Relaxed crystal structures

AgIrTe4 (P2/m), relaxed in r2SCAN+rVV10:
{"group": "P2/m", "cell": {"a": 5.256, "b": 4.063, "c": 7.424, "beta": 91.71}, "sites": [["Ag", "1a", 0, 0, 0], ["Ir", "1f", 0, 0.5, 0.5], ["Te", "2m", 0.2794, 0, 0.3806], ["Te", "2n", 0.2357, 0.5, 0.8207]]}

Rh3SbTe2 (Cmcm), relaxed in r2SCAN+rVV10:
{"group": "Cmcm", "cell": {"a": 12.033, "b": 6.898, "c": 5.637}, "sites": [["Rh", "4a", 0, 0, 0], ["Rh", "8e", 0.3375, 0, 0], ["Sb", "4c", 0, 0.3369, 0.25], ["Te", "8g", 0.3355, 0.3314, 0.25]]}

BiRh3Te2 (Cmcm), relaxed in r2SCAN+rVV10:
{"group": "Cmcm", "cell": {"a": 12.15, "b": 7.005, "c": 5.65}, "sites": [["Rh", "4a", 0, 0, 0], ["Rh", "8e", 0.3258, 0, 0], ["Bi", "4c", 0, 0.34, 0.25], ["Te", "8g", 0.3367, 0.3297, 0.25]]}

Co3SbTe2 (Cmcm), relaxed in r2SCAN:
{"group": "Cmcm", "cell": {"a": 12.237, "b": 7.049, "c": 5.128}, "sites": [["Co", "4a", 0, 0, 0], ["Co", "8e", 0.3317, 0, 0], ["Sb", "4c", 0, 0.336, 0.25], ["Te", "8g", 0.3359, 0.3308, 0.25]]}

Rh6RuTe8 (P-3m1), relaxed in r2SCAN+rVV10:
{"group": "P-3m1", "cell": {"a": 7.965, "c": 5.667}, "sites": [["Ru", "1b", 0, 0, 0.5], ["Rh", "3e", 0.5, 0, 0], ["Rh", "3f", 0.5, 0, 0.5], ["Te", "2d", "1/3", "2/3", 0.7483], ["Te", "6i", 0.1657, 0.8343, 0.2559]]}

RhTe (P63/mmc), no spin, relaxed in r2SCAN+rVV10:
{"group": "P6_3/mmc", "cell": {"a": 4.005, "c": 5.685}, "sites": [["Rh", "2a", 0, 0, 0], ["Te", "2c", "1/3", "2/3", 0.25]]}

CuIrTe4 (P21/c), relaxed in r2SCAN+rVV10:
{"group": "P2_1/c", "cell": {"a": 6.607, "b": 6.511, "c": 6.5, "beta": 88.08}, "sites": [["Ir", "2a", 0, 0, 0], ["Cu", "2d", 0.5, 0, 0.5], ["Te", "4e", 0.3713, 0.3778, 0.377], ["Te", "4e", 0.1215, 0.6325, 0.8644]]}

Cu3ZnRuIr3Te16 (R-3), relaxed in r2SCAN+rVV10:
{"group": "R-3", "cell": {"a": 9.254, "c": 22.801}, "sites": [["Ru", "3a", 0, 0, 0], ["Zn", "3b", 0, 0, 0.5], ["Ir", "9d", 0.5, 0, 0.5], ["Cu", "9e", 0.5, 0, 0], ["Te", "6c", 0, 0, 0.1911], ["Te", "6c", 0, 0, 0.3184], ["Te", "18f", 0.0025, 0.7586, 0.936], ["Te", "18f", -0.001, 0.7414, 0.4384]]}

CuIrTe4 (R-3), no spin, relaxed in r2SCAN+rVV10:
{"group": "R-3", "cell": {"a": 9.238, "c": 22.677}, "sites": [["Ir", "3a", 0, 0, 0], ["Cu", "3b", 0, 0, 0.5], ["Ir", "9d", 0.5, 0, 0.5], ["Cu", "9e", 0.5, 0, 0], ["Te", "6c", 0, 0, 0.1912], ["Te", "6c", 0, 0, 0.3189], ["Te", "18f", 0.0042, 0.7573, 0.936], ["Te", "18f", 0.0002, 0.7465, 0.4406]]}

Ni3Sn2Ir4Te6 (P-3m1), relaxed in r2SCAN+rVV10:
{"group": "P-3m1", "cell": {"a": 8.084, "c": 5.31}, "sites": [["Ir", "1b", 0, 0, 0.5], ["Ni", "3e", 0.5, 0, 0], ["Ir", "3f", 0.5, 0, 0.5], ["Sn", "2d", "1/3", "2/3", 0.7608], ["Te", "6i", 0.1677, 0.8323, 0.2547]]}

Rh3SbTe2 (Cmcm), relaxed in r2SCAN+rVV10:
{"group": "Cmcm", "cell": {"a": 3.99, "b": 20.808, "c": 5.627}, "sites": [["Rh", "4a", 0, 0, 0], ["Rh", "8f", 0, 0.3322, 0.0018], ["Sb", "4c", 0, 0.7765, 0.25], ["Te", "4c", 0, 0.1119, 0.25], ["Te", "4c", 0, 0.4445, 0.25]]}

Rh3SbTe2 (P63/mmc), relaxed in r2SCAN+rVV10:
{"group": "P6_3/mmc", "cell": {"a": 4.224, "c": 16.632}, "sites": [["Rh", "4e", 0, 0, 0.6517], ["Rh", "2c", "1/3", "2/3", 0.25], ["Sb", "2d", "1/3", "2/3", 0.75], ["Te", "4f", "1/3", "2/3", 0.0855]]}

Rh3SbTe2 (P63/mmc), relaxed in r2SCAN+rVV10:
{"group": "P6_3/mmc", "cell": {"a": 3.992, "c": 16.917}, "sites": [["Rh", "2a", 0, 0, 0], ["Rh", "4e", 0, 0, 0.1682], ["Sb", "2c", "1/3", "2/3", 0.25], ["Te", "4f", "1/3", "2/3", 0.5838]]}
